Relaxed structures from a DFT study of Ti on Si's site at the coherent twin boundary on (111) in Si (Fd-3m)

They can include metastable forms, forms that only their symmetry keeps from distorting, and reference structures, such as a clean host or a free molecule. Many lattices were held, and may come from another functional. Learned potentials proposed many of the starting structures, and made any amorphous part.

A periodic cell with the fault and a point defect at one site (287 Si and 1 Ti atoms), relaxed in r2SCAN:
288
Lattice="11.54 -6.6626 0 0 13.3252 0 0 0 37.7229" pbc="T T T"
Si 9.616 -3.334 2.335
Si 3.847 -0.026 2.308
Si 7.696 -0.003 2.337
Si 1.902 3.342 2.308
Si 5.791 3.342 2.308
Si 9.617 3.329 2.335
Si 0 6.661 2.335
Si 3.847 6.664 2.337
Si 7.693 6.662 2.335
Si 11.538 6.659 2.337
Si 1.922 9.992 2.334
Si 5.77 9.992 2.335
Si 3.847 2.219 2.973
Si 11.538 -4.445 3.121
Si 5.773 -1.113 3.121
Si 9.619 -1.114 3.124
Si 7.696 2.218 3.121
Si 9.614 5.55 3.124
Si 1.924 5.554 3.121
Si 5.77 5.554 3.121
Si 0 8.882 3.121
Si 3.847 8.885 3.123
Si 7.693 8.882 3.121
Si 1.921 12.212 3.121
Si 7.693 -4.443 5.477
Si 11.507 -4.44 5.478
Si 5.784 -1.142 5.478
Si 9.617 -1.112 5.48
Ti 3.846 2.22 5.477
Si 7.726 2.223 5.478
Si 1.904 5.578 5.478
Si 5.789 5.578 5.478
Si 9.616 5.551 5.48
Si 0 8.882 5.477
Si 3.846 8.883 5.48
Si 1.909 12.183 5.478
Si 7.706 -2.237 6.265
Si 11.538 -2.221 6.269
Si 1.805 1.041 6.316
Si 5.887 1.041 6.316
Si 9.635 1.105 6.265
Si 7.695 4.442 6.268
Si 11.527 4.426 6.265
Si 3.847 4.577 6.315
Si 1.916 7.79 6.265
Si 5.776 7.79 6.265
Si 9.597 7.769 6.265
Si 3.847 11.101 6.268
Si 7.693 -2.222 8.621
Si 11.537 -2.221 8.622
Si 9.616 1.109 8.621
Si 7.695 4.442 8.622
Si 1.923 7.772 8.621
Si 5.769 7.772 8.621
Si 9.616 7.771 8.621
Si -0.001 11.103 8.621
Si 3.846 11.101 8.622
Si 1.907 1.1 8.652
Si 5.786 1.1 8.652
Si 3.846 4.46 8.652
Si 5.771 -3.333 9.411
Si 9.615 -3.333 9.411
Si 3.847 -0.004 9.411
Si 7.706 -0.008 9.434
Si 1.92 3.333 9.411
Si 5.773 3.333 9.411
Si 9.618 3.329 9.411
Si 0 6.663 9.411
Si 3.847 6.676 9.435
Si 7.693 6.663 9.411
Si 11.528 6.654 9.434
Si 1.922 9.992 9.411
Si 5.77 -3.331 11.786
Si 9.617 -3.334 11.786
Si 3.846 -0.002 11.785
Si 7.702 -0.006 11.802
Si 1.922 3.332 11.785
Si 5.771 3.332 11.785
Si 9.616 3.329 11.786
Si 0.001 6.662 11.786
Si 3.846 6.672 11.802
Si 7.691 6.662 11.786
Si 11.531 6.657 11.802
Si 1.922 9.995 11.786
Si 3.846 -2.222 12.574
Si 7.694 -2.226 12.58
Si 11.539 -2.222 12.574
Si 1.921 1.109 12.572
Si 5.771 1.109 12.572
Si 9.621 1.111 12.58
Si 3.846 4.443 12.573
Si 7.693 4.441 12.574
Si 11.538 4.436 12.58
Si 1.919 7.776 12.58
Si 5.773 7.776 12.58
Si 9.611 7.773 12.58
Si 9.614 -5.551 14.932
Si 3.846 -2.221 14.927
Si 7.693 -2.224 14.932
Si 1.923 1.11 14.926
Si 5.77 1.11 14.926
Si 9.619 1.111 14.932
Si -0.001 4.442 14.927
Si 3.846 4.441 14.926
Si 7.693 4.442 14.927
Si 1.921 7.774 14.932
Si 5.772 7.774 14.932
Si 0 11.102 14.932
Si 7.693 -4.442 15.719
Si 1.923 -1.111 15.71
Si 5.769 -1.111 15.71
Si 9.616 -1.111 15.712
Si 0 2.22 15.71
Si 3.846 2.22 15.71
Si 7.693 2.221 15.71
Si 1.923 5.551 15.711
Si 5.769 5.551 15.711
Si 9.616 5.552 15.712
Si 0 8.883 15.719
Si 3.846 8.883 15.712
Si 7.693 -4.442 18.071
Si 1.923 -1.11 18.065
Si 5.77 -1.11 18.065
Si 9.617 -1.111 18.066
Si 0 2.221 18.065
Si 3.846 2.221 18.065
Si 7.693 2.221 18.065
Si 1.923 5.552 18.065
Si 5.77 5.552 18.065
Si 9.616 5.552 18.066
Si 0 8.883 18.071
Si 3.847 8.884 18.066
Si 0 0 18.849
Si 3.846 0 18.849
Si 7.693 0 18.849
Si 1.923 3.331 18.849
Si 5.769 3.331 18.849
Si 3.846 6.662 18.849
Si 5.769 -3.331 18.851
Si 9.617 -3.331 18.851
Si 9.616 3.331 18.851
Si 0 6.662 18.851
Si 7.693 6.662 18.851
Si 1.924 9.994 18.851
Si 5.77 -3.331 21.205
Si 9.617 -3.331 21.205
Si 0 0 21.204
Si 3.847 0 21.204
Si 7.693 0 21.204
Si 1.923 3.331 21.204
Si 5.77 3.331 21.204
Si 9.616 3.332 21.205
Si 0 6.662 21.205
Si 3.847 6.663 21.204
Si 7.693 6.662 21.205
Si 1.924 9.995 21.205
Si 9.616 -5.552 21.988
Si 3.846 -2.22 21.988
Si 7.693 -2.221 21.988
Si 1.923 1.11 21.988
Si 5.77 1.11 21.988
Si 9.616 1.11 21.988
Si 0 4.442 21.989
Si 3.846 4.442 21.988
Si 7.693 4.442 21.989
Si 1.923 7.773 21.988
Si 5.77 7.773 21.988
Si 0 11.104 21.988
Si 9.617 -5.552 24.342
Si 3.847 -2.22 24.342
Si 7.693 -2.22 24.342
Si 1.923 1.111 24.342
Si 5.77 1.111 24.342
Si 9.616 1.111 24.342
Si 0 4.442 24.342
Si 3.847 4.442 24.342
Si 7.693 4.442 24.342
Si 1.923 7.774 24.342
Si 5.77 7.774 24.342
Si 0 11.105 24.342
Si 7.693 -4.441 25.125
Si 1.923 -1.11 25.125
Si 5.77 -1.11 25.125
Si 9.617 -1.11 25.125
Si 0 2.221 25.125
Si 3.846 2.221 25.126
Si 7.693 2.221 25.125
Si 1.923 5.553 25.125
Si 5.77 5.553 25.125
Si 9.616 5.552 25.125
Si 0 8.884 25.125
Si 3.846 8.884 25.125
Si 7.694 -4.441 27.477
Si 1.924 -1.109 27.477
Si 5.77 -1.109 27.477
Si 9.617 -1.11 27.478
Si 0 2.222 27.477
Si 3.847 2.222 27.478
Si 7.693 2.222 27.477
Si 1.923 5.553 27.477
Si 5.77 5.553 27.477
Si 9.617 5.553 27.478
Si 0 8.884 27.477
Si 3.847 8.885 27.477
Si 5.77 -3.331 28.265
Si 9.617 -3.331 28.265
Si 0 0.001 28.263
Si 3.847 0.001 28.265
Si 7.693 0.001 28.263
Si 1.923 3.332 28.265
Si 5.77 3.332 28.266
Si 9.617 3.332 28.265
Si 0 6.664 28.265
Si 3.847 6.663 28.263
Si 7.693 6.664 28.265
Si 1.923 9.995 28.264
Si 5.77 -3.331 30.638
Si 9.617 -3.331 30.638
Si 0.001 0.001 30.635
Si 3.847 0.001 30.639
Si 7.692 0.001 30.635
Si 1.924 3.332 30.639
Si 5.77 3.332 30.639
Si 9.617 3.332 30.638
Si 0 6.663 30.638
Si 3.847 6.662 30.635
Si 7.693 6.663 30.638
Si 1.923 9.994 30.638
Si 7.694 -4.441 31.426
Si 1.923 -1.11 31.424
Si 5.771 -1.11 31.424
Si 9.615 -1.109 31.421
Si 0 2.221 31.425
Si 3.847 2.221 31.427
Si 7.693 2.221 31.425
Si 1.924 5.553 31.425
Si 5.77 5.553 31.425
Si 9.619 5.554 31.421
Si 0 8.884 31.426
Si 3.847 8.882 31.421
Si 7.693 -4.442 33.779
Si 1.923 -1.111 33.777
Si 5.77 -1.111 33.777
Si 9.612 -1.108 33.772
Si 0 2.22 33.777
Si 3.847 2.22 33.781
Si 7.694 2.22 33.777
Si 1.923 5.552 33.777
Si 5.77 5.552 33.777
Si 9.621 5.554 33.772
Si 0 8.883 33.779
Si 3.847 8.878 33.772
Si 9.618 -5.552 34.562
Si 7.693 -2.221 34.562
Si 11.535 -2.218 34.551
Si 1.923 1.11 34.563
Si 5.771 1.11 34.563
Si 9.616 1.111 34.562
Si 3.847 4.442 34.563
Si 7.699 4.445 34.551
Si 1.924 7.772 34.562
Si 5.77 7.772 34.562
Si 0.001 11.104 34.562
Si 3.847 11.098 34.551
Si 9.618 -5.552 36.917
Si 7.692 -2.222 36.917
Si 11.529 -2.216 36.902
Si 1.923 1.109 36.918
Si 5.771 1.109 36.918
Si 9.616 1.11 36.917
Si 3.847 4.441 36.918
Si 7.705 4.447 36.901
Si 1.923 7.77 36.917
Si 5.771 7.77 36.917
Si 0.001 11.103 36.917
Si 3.847 11.09 36.901
Si 9.616 -3.331 37.701
Si 3.847 -0.019 37.681
Si 7.694 -0.002 37.704
Si 11.538 -0.001 37.701
Si 1.908 3.339 37.682
Si 5.786 3.339 37.682
Si 9.618 3.331 37.701
Si 3.847 6.662 37.704
Si 7.695 6.662 37.701
Si 1.924 9.991 37.701
Si 5.77 9.991 37.701
Si 0 13.324 37.704

A periodic cell with the fault and a point defect at one site (287 Si and 1 Ti atoms), relaxed in r2SCAN:
288
Lattice="11.54 -6.6626 0 0 13.3252 0 0 0 37.7229" pbc="T T T"
Si 9.598 -3.328 2.338
Si 3.847 -0.136 2.287
Si 7.696 -0.002 2.337
Si 11.528 0.015 2.338
Si 9.635 3.334 2.338
Si 1.806 3.399 2.287
Si 5.888 3.399 2.287
Si 3.846 6.665 2.337
Si 7.705 6.677 2.338
Si 11.537 6.661 2.337
Si 1.917 9.976 2.338
Si 5.777 9.976 2.338
Si 7.693 -4.442 3.129
Si 11.508 -4.446 3.127
Si 5.79 -1.138 3.128
Si 9.618 -1.111 3.126
Ti 3.847 2.221 3.127
Si 7.726 2.218 3.128
Si 1.909 5.582 3.127
Si 5.784 5.582 3.128
Si 9.616 5.551 3.126
Si 0 8.883 3.129
Si 3.847 8.884 3.126
Si 1.904 12.188 3.128
Si 7.694 -4.441 5.485
Si 11.537 -4.44 5.485
Si 5.77 -1.114 5.485
Si 9.615 -1.109 5.482
Si 7.696 2.223 5.485
Si 1.92 5.554 5.485
Si 5.773 5.554 5.485
Si 9.618 5.553 5.482
Si 0 8.883 5.485
Si 3.847 8.882 5.482
Si 1.923 12.211 5.485
Si 3.847 2.221 5.631
Si 9.617 -5.552 6.27
Si 7.694 -2.221 6.271
Si 11.538 -2.22 6.269
Si 1.903 1.099 6.296
Si 5.791 1.098 6.297
Si 9.617 1.111 6.271
Si 7.695 4.443 6.269
Si 3.847 4.466 6.296
Si 1.924 7.774 6.27
Si 5.771 7.774 6.271
Si -0.001 11.104 6.27
Si 3.847 11.102 6.269
Si 3.846 -2.222 8.623
Si 7.695 -2.221 8.625
Si 1.907 1.102 8.644
Si 5.783 1.102 8.644
Si 9.617 1.109 8.625
Si -0.001 4.443 8.623
Si 7.692 4.442 8.623
Si 11.536 4.441 8.625
Si 3.846 4.459 8.644
Si 1.923 7.776 8.625
Si 5.769 7.776 8.625
Si 9.614 7.772 8.625
Si 5.771 -3.329 9.412
Si 9.617 -3.333 9.412
Si 3.846 -0.001 9.412
Si 7.704 -0.006 9.427
Si 1.922 3.332 9.411
Si 5.77 3.332 9.411
Si 9.614 3.33 9.412
Si 0.001 6.663 9.412
Si 3.846 6.676 9.426
Si 7.691 6.663 9.412
Si 11.528 6.656 9.427
Si 1.921 9.996 9.412
Si 5.77 -3.329 11.787
Si 9.617 -3.332 11.786
Si 3.845 0 11.786
Si 7.697 -0.002 11.796
Si 1.922 3.332 11.786
Si 5.769 3.332 11.786
Si 9.615 3.33 11.786
Si 0 6.663 11.786
Si 3.846 6.669 11.796
Si 7.691 6.663 11.786
Si 11.534 6.66 11.796
Si 1.921 9.996 11.786
Si 3.845 -2.22 12.574
Si 7.694 -2.223 12.578
Si 1.921 1.11 12.573
Si 5.77 1.11 12.573
Si 9.619 1.111 12.577
Si -0.001 4.442 12.573
Si 3.845 4.443 12.573
Si 7.691 4.442 12.573
Si 11.537 4.439 12.577
Si 1.92 7.776 12.577
Si 5.771 7.776 12.577
Si 9.612 7.774 12.577
Si 9.614 -5.552 14.929
Si 3.846 -2.22 14.926
Si 7.693 -2.222 14.929
Si 1.922 1.111 14.926
Si 5.769 1.111 14.926
Si 9.617 1.111 14.929
Si -0.001 4.442 14.926
Si 3.846 4.442 14.926
Si 7.692 4.442 14.926
Si 11.539 4.441 14.929
Si 1.922 7.775 14.929
Si 5.77 7.775 14.929
Si 7.692 -4.441 15.714
Si 1.922 -1.11 15.71
Si 5.769 -1.11 15.71
Si 9.616 -1.111 15.711
Si -0.001 2.221 15.709
Si 3.846 2.221 15.709
Si 7.692 2.221 15.709
Si 1.922 5.553 15.709
Si 5.769 5.553 15.709
Si 9.615 5.552 15.711
Si -0.001 8.884 15.714
Si 3.846 8.885 15.711
Si 7.693 -4.442 18.067
Si 1.923 -1.11 18.064
Si 5.769 -1.11 18.064
Si 9.616 -1.11 18.065
Si 0 2.221 18.064
Si 3.846 2.221 18.063
Si 7.693 2.221 18.064
Si 1.923 5.552 18.064
Si 5.769 5.552 18.064
Si 9.616 5.552 18.065
Si 0 8.884 18.067
Si 3.846 8.884 18.065
Si 5.769 -3.331 18.849
Si 9.617 -3.331 18.849
Si -0.001 0 18.848
Si 3.846 0 18.848
Si 7.693 0 18.848
Si 1.923 3.331 18.847
Si 5.769 3.331 18.848
Si 9.615 3.331 18.849
Si 0 6.662 18.849
Si 3.846 6.663 18.848
Si 7.692 6.662 18.849
Si 1.923 9.994 18.849
Si 5.77 -3.331 21.203
Si 9.617 -3.331 21.203
Si 0 0 21.202
Si 3.847 0 21.202
Si 7.693 0 21.202
Si 1.923 3.331 21.202
Si 5.77 3.331 21.202
Si 9.616 3.331 21.203
Si 0 6.662 21.203
Si 3.847 6.662 21.202
Si 7.693 6.662 21.203
Si 1.923 9.994 21.203
Si 9.616 -5.553 21.986
Si 3.846 -2.221 21.986
Si 7.693 -2.221 21.987
Si 1.923 1.11 21.986
Si 5.769 1.11 21.986
Si 9.616 1.11 21.986
Si 0 4.441 21.986
Si 3.846 4.441 21.986
Si 7.693 4.441 21.986
Si 1.923 7.773 21.986
Si 5.769 7.773 21.986
Si 0 11.104 21.986
Si 9.617 -5.552 24.341
Si 3.847 -2.221 24.34
Si 7.693 -2.221 24.341
Si 1.924 1.11 24.34
Si 5.77 1.11 24.34
Si 9.617 1.11 24.341
Si 0 4.442 24.34
Si 3.847 4.441 24.34
Si 7.694 4.442 24.34
Si 1.924 7.773 24.341
Si 5.77 7.772 24.341
Si 0.001 11.104 24.341
Si 7.693 -4.442 25.124
Si 1.924 -1.111 25.123
Si 5.77 -1.111 25.123
Si 9.617 -1.111 25.124
Si 0 2.221 25.123
Si 3.847 2.22 25.124
Si 7.693 2.221 25.123
Si 1.923 5.551 25.123
Si 5.77 5.551 25.123
Si 9.617 5.552 25.123
Si 0 8.883 25.124
Si 3.847 8.883 25.124
Si 7.694 -4.442 27.476
Si 1.925 -1.111 27.475
Si 5.77 -1.111 27.475
Si 9.617 -1.111 27.476
Si 0.001 2.222 27.475
Si 3.848 2.221 27.476
Si 7.694 2.222 27.475
Si 1.923 5.551 27.475
Si 5.772 5.551 27.475
Si 9.618 5.552 27.476
Si 0.001 8.883 27.476
Si 3.848 8.882 27.476
Si 5.771 -3.332 28.263
Si 9.617 -3.332 28.263
Si 0.002 0 28.26
Si 3.847 0 28.263
Si 7.693 0 28.26
Si 1.924 3.331 28.263
Si 5.771 3.331 28.263
Si 9.618 3.331 28.263
Si 0.001 6.662 28.263
Si 3.847 6.66 28.26
Si 7.694 6.662 28.263
Si 1.924 9.993 28.263
Si 5.771 -3.333 30.636
Si 9.616 -3.331 30.636
Si 0.004 0.001 30.632
Si 3.848 0 30.637
Si 7.691 0.001 30.632
Si 1.924 3.33 30.637
Si 5.771 3.331 30.637
Si 9.619 3.331 30.636
Si 0 6.662 30.636
Si 3.847 6.659 30.632
Si 7.695 6.662 30.636
Si 1.924 9.992 30.636
Si 7.694 -4.442 31.425
Si 1.924 -1.111 31.422
Si 5.771 -1.111 31.422
Si 9.613 -1.109 31.418
Si 0 2.221 31.422
Si 3.848 2.221 31.426
Si 7.695 2.221 31.422
Si 1.924 5.552 31.422
Si 5.771 5.552 31.422
Si 9.622 5.554 31.418
Si 0.001 8.883 31.425
Si 3.848 8.878 31.418
Si 7.693 -4.442 33.778
Si 5.77 -1.112 33.775
Si 9.609 -1.107 33.769
Si -0.001 2.221 33.775
Si 3.847 2.22 33.779
Si 7.695 2.221 33.775
Si 1.923 5.552 33.775
Si 5.771 5.552 33.775
Si 9.625 5.556 33.768
Si 0.001 8.882 33.778
Si 3.847 8.874 33.769
Si 1.924 12.213 33.775
Si 11.532 -2.217 34.544
Si 7.703 4.446 34.544
Si 3.847 11.094 34.544
Si 9.618 -5.552 34.561
Si 7.693 -2.221 34.561
Si 1.923 1.109 34.561
Si 5.772 1.109 34.561
Si 9.617 1.111 34.561
Si 3.847 4.442 34.561
Si 1.924 7.771 34.561
Si 5.771 7.771 34.562
Si 0.002 11.104 34.561
Si 9.616 -5.553 36.918
Si 7.693 -2.222 36.918
Si 11.527 -2.214 36.894
Si 1.919 1.108 36.916
Si 5.774 1.108 36.916
Si 9.618 1.11 36.918
Si 3.846 4.445 36.916
Si 7.706 4.448 36.893
Si 1.923 7.772 36.918
Si 5.771 7.773 36.918
Si 0 11.103 36.918
Si 3.847 11.089 36.894
Si 5.77 -3.332 37.703
Si 9.617 -3.332 37.703
Si 3.847 -0.019 37.671
Si 7.696 -0.001 37.704
Si 1.907 3.34 37.671
Si 5.786 3.34 37.671
Si 9.617 3.331 37.703
Si 0.001 6.662 37.703
Si 3.847 6.664 37.704
Si 7.694 6.662 37.703
Si 11.538 6.66 37.704
Si 1.924 9.993 37.703

A periodic cell with the fault and a point defect at one site (287 Si and 1 Ti atoms), relaxed in r2SCAN:
288
Lattice="11.54 -6.6626 0 0 13.3252 0 0 0 37.7229" pbc="T T T"
Si 5.769 -3.329 2.342
Si 9.614 -3.33 2.345
Si 3.85 0.002 2.345
Si 7.694 0 2.345
Si 1.926 3.333 2.345
Si 5.772 3.333 2.342
Si 9.617 3.328 2.346
Si 0.001 6.661 2.342
Si 3.847 6.663 2.345
Si 7.691 6.665 2.345
Si 1.924 9.991 2.345
Si 0.001 0 2.492
Si 7.692 -4.44 3.129
Si 5.772 -1.11 3.132
Si 9.618 -1.11 3.131
Si 3.849 2.223 3.129
Si 7.693 2.221 3.131
Si 1.925 5.553 3.131
Si 5.77 5.552 3.131
Si 0.001 8.882 3.129
Si 3.848 8.884 3.132
Si 1.945 -1.122 3.158
Si 0 2.245 3.157
Si 9.596 5.54 3.158
Si 7.693 -4.44 5.485
Si 1.938 -1.118 5.508
Si 5.772 -1.111 5.488
Si 9.617 -1.107 5.488
Si 0 2.239 5.507
Si 3.847 2.222 5.485
Si 7.691 2.221 5.488
Si 9.602 5.545 5.508
Si 1.924 5.556 5.488
Si 5.769 5.552 5.488
Si 0.001 8.884 5.485
Si 3.85 8.884 5.488
Si 9.616 -5.551 6.271
Si 3.858 -2.226 6.285
Si 7.696 -2.22 6.271
Si 1.925 1.112 6.271
Si 5.769 1.11 6.271
Si 9.617 1.113 6.271
Si 3.846 4.443 6.271
Si 7.683 4.436 6.285
Si 0.001 4.456 6.285
Si 1.925 7.776 6.271
Si 5.772 7.773 6.271
Si 0.001 11.104 6.271
Si 9.616 -5.55 8.624
Si 3.853 -2.223 8.634
Si 7.694 -2.219 8.624
Si 1.924 1.112 8.624
Si 5.769 1.111 8.624
Si 9.616 1.113 8.624
Si 3.846 4.443 8.624
Si 7.688 4.44 8.634
Si 0 4.45 8.634
Si 1.924 7.775 8.624
Si 5.771 7.774 8.624
Si 0 11.105 8.624
Si 5.775 -3.332 9.417
Si 9.617 -3.329 9.413
Si 0 0.001 9.41
Si 3.847 0.001 9.413
Si 7.693 0.002 9.411
Si 1.923 3.334 9.413
Si 5.765 3.33 9.417
Si 9.616 3.333 9.413
Si 0 6.67 9.417
Si 3.847 6.664 9.411
Si 7.694 6.664 9.413
Si 1.924 9.996 9.413
Si 5.773 -3.33 11.789
Si 9.617 -3.329 11.786
Si 0 0.002 11.784
Si 3.847 0.002 11.786
Si 7.693 0.002 11.785
Si 1.923 3.334 11.786
Si 5.768 3.332 11.789
Si 9.617 3.334 11.786
Si 0 6.668 11.789
Si 3.847 6.665 11.785
Si 7.694 6.664 11.786
Si 1.924 9.996 11.786
Si 9.617 -5.55 12.572
Si 3.848 -2.219 12.573
Si 7.695 -2.218 12.574
Si 1.923 1.113 12.572
Si 5.77 1.111 12.574
Si 9.616 1.113 12.574
Si 0 4.445 12.572
Si 3.846 4.444 12.574
Si 7.692 4.443 12.572
Si 1.924 7.776 12.574
Si 5.77 7.774 12.574
Si 0 11.107 12.572
Si 9.617 -5.55 14.924
Si 3.847 -2.219 14.925
Si 7.694 -2.219 14.926
Si 1.923 1.112 14.924
Si 5.77 1.112 14.926
Si 9.617 1.113 14.926
Si 0 4.444 14.925
Si 3.846 4.444 14.926
Si 7.694 4.444 14.925
Si 1.924 7.775 14.926
Si 5.771 7.774 14.926
Si 0 11.107 14.924
Si 7.694 -4.44 15.708
Si 1.924 -1.108 15.708
Si 5.77 -1.109 15.709
Si 9.617 -1.108 15.708
Si 0 2.223 15.708
Si 3.846 2.223 15.708
Si 7.693 2.223 15.708
Si 1.923 5.555 15.708
Si 5.77 5.554 15.708
Si 9.617 5.554 15.708
Si 0 8.886 15.708
Si 3.847 8.886 15.708
Si 7.694 -4.441 18.062
Si 1.924 -1.109 18.062
Si 5.77 -1.109 18.063
Si 9.617 -1.109 18.063
Si 0 2.222 18.062
Si 3.847 2.222 18.062
Si 7.694 2.222 18.062
Si 1.924 5.553 18.062
Si 5.771 5.553 18.062
Si 9.617 5.553 18.062
Si 0 8.885 18.062
Si 3.847 8.885 18.062
Si 5.77 -3.33 18.846
Si 9.617 -3.33 18.846
Si 0 0.001 18.846
Si 3.847 0.001 18.846
Si 7.694 0.001 18.846
Si 1.923 3.332 18.846
Si 5.77 3.332 18.846
Si 9.617 3.333 18.846
Si 0 6.664 18.846
Si 3.847 6.664 18.846
Si 7.694 6.664 18.846
Si 1.923 9.995 18.846
Si 5.77 -3.331 21.2
Si 9.617 -3.331 21.2
Si 0 0 21.2
Si 3.847 0 21.2
Si 7.694 0 21.2
Si 1.923 3.331 21.2
Si 5.77 3.332 21.2
Si 9.617 3.331 21.2
Si 0 6.662 21.2
Si 3.847 6.663 21.2
Si 7.694 6.663 21.2
Si 1.923 9.994 21.2
Si 9.617 -5.552 21.984
Si 3.846 -2.221 21.984
Si 7.693 -2.221 21.983
Si 1.923 1.11 21.984
Si 5.77 1.111 21.983
Si 9.617 1.11 21.983
Si 0 4.441 21.984
Si 3.847 4.442 21.983
Si 7.694 4.442 21.984
Si 1.923 7.773 21.983
Si 5.77 7.773 21.983
Si 0 11.105 21.984
Si 9.617 -5.553 24.338
Si 3.846 -2.222 24.338
Si 7.693 -2.222 24.337
Si 1.924 1.11 24.338
Si 5.77 1.11 24.337
Si 9.617 1.109 24.337
Si 0 4.44 24.338
Si 3.847 4.441 24.337
Si 7.694 4.441 24.338
Si 1.923 7.772 24.337
Si 5.77 7.773 24.337
Si 0 11.103 24.338
Si 7.693 -4.443 25.121
Si 1.923 -1.111 25.122
Si 5.77 -1.11 25.12
Si 9.616 -1.112 25.12
Si 0 2.219 25.122
Si 3.847 2.22 25.121
Si 7.694 2.22 25.12
Si 1.924 5.551 25.12
Si 5.77 5.552 25.12
Si 9.617 5.552 25.122
Si 0 8.882 25.121
Si 3.846 8.882 25.12
Si 5.77 -1.11 27.471
Si 9.615 -1.113 27.472
Si 0 2.219 27.474
Si 3.848 2.22 27.473
Si 7.695 2.218 27.471
Si 1.925 5.55 27.471
Si 5.77 5.552 27.471
Si 9.617 5.551 27.474
Si 0 8.881 27.473
Si 3.845 8.881 27.471
Si 7.692 8.882 27.474
Si 1.923 12.213 27.474
Si 9.616 -3.333 28.26
Si 3.847 -0.001 28.26
Si 7.693 -0.002 28.261
Si 1.923 3.329 28.26
Si 5.773 3.331 28.255
Si 9.617 3.329 28.26
Si 0 6.657 28.256
Si 3.847 6.661 28.261
Si 7.693 6.661 28.26
Si 1.923 9.992 28.26
Si 5.767 9.994 28.255
Si 0 13.323 28.264
Si 9.615 -3.333 30.633
Si 3.848 -0.001 30.633
Si 7.693 -0.002 30.635
Si 1.925 3.33 30.633
Si 5.777 3.334 30.627
Si 9.617 3.328 30.633
Si 0 6.653 30.627
Si 3.847 6.661 30.635
Si 7.692 6.661 30.633
Si 1.923 9.991 30.633
Si 5.763 9.996 30.627
Si 0 13.323 30.638
Si 5.77 -1.111 31.423
Si 9.616 -1.113 31.423
Si 0 2.221 31.423
Si 3.856 2.224 31.407
Si 7.695 2.219 31.423
Si 1.924 5.55 31.423
Si 9.616 5.549 31.423
Si 5.771 5.551 31.423
Si 0 8.872 31.408
Si 3.846 8.882 31.423
Si 7.685 8.887 31.407
Si 1.925 12.212 31.423
Si 1.927 -1.113 33.776
Si 5.771 -1.111 33.777
Si 9.616 -1.112 33.777
Si 0 2.224 33.776
Si 3.859 2.227 33.754
Si 7.693 2.219 33.778
Si 9.613 5.549 33.776
Si 1.924 5.551 33.777
Si 5.77 5.551 33.777
Si 0 8.868 33.755
Si 3.847 8.882 33.777
Si 7.68 8.889 33.754
Si 9.601 -5.544 34.531
Si 1.939 1.119 34.531
Si 0 11.085 34.531
Si 3.849 -2.223 34.563
Si 7.693 -2.222 34.563
Si 5.77 1.109 34.563
Si 9.617 1.109 34.563
Si 0 4.443 34.563
Si 3.847 4.441 34.563
Si 7.691 4.439 34.563
Si 1.924 7.772 34.563
Si 5.77 7.772 34.563
Si 9.499 -5.485 36.87
Si 3.849 -2.223 36.919
Si 7.681 -2.205 36.92
Si 5.789 1.113 36.921
Si 9.611 1.092 36.921
Si 2.042 1.179 36.87
Si 0 4.444 36.919
Si 7.691 4.44 36.919
Si 3.859 4.456 36.921
Si 1.931 7.755 36.921
Si 5.752 7.776 36.921
Si 0.001 10.969 36.871
Si 5.771 -3.332 37.709
Si 9.603 -3.302 37.71
Ti 0.001 0.001 37.71
Si 3.88 -0.003 37.711
Si 7.694 0 37.712
Si 5.77 3.331 37.709
Si 9.598 3.304 37.711
Si 1.937 3.361 37.71
Si 0.001 6.662 37.709
Si 3.847 6.663 37.712
Si 7.661 6.659 37.71
Si 1.943 9.966 37.711
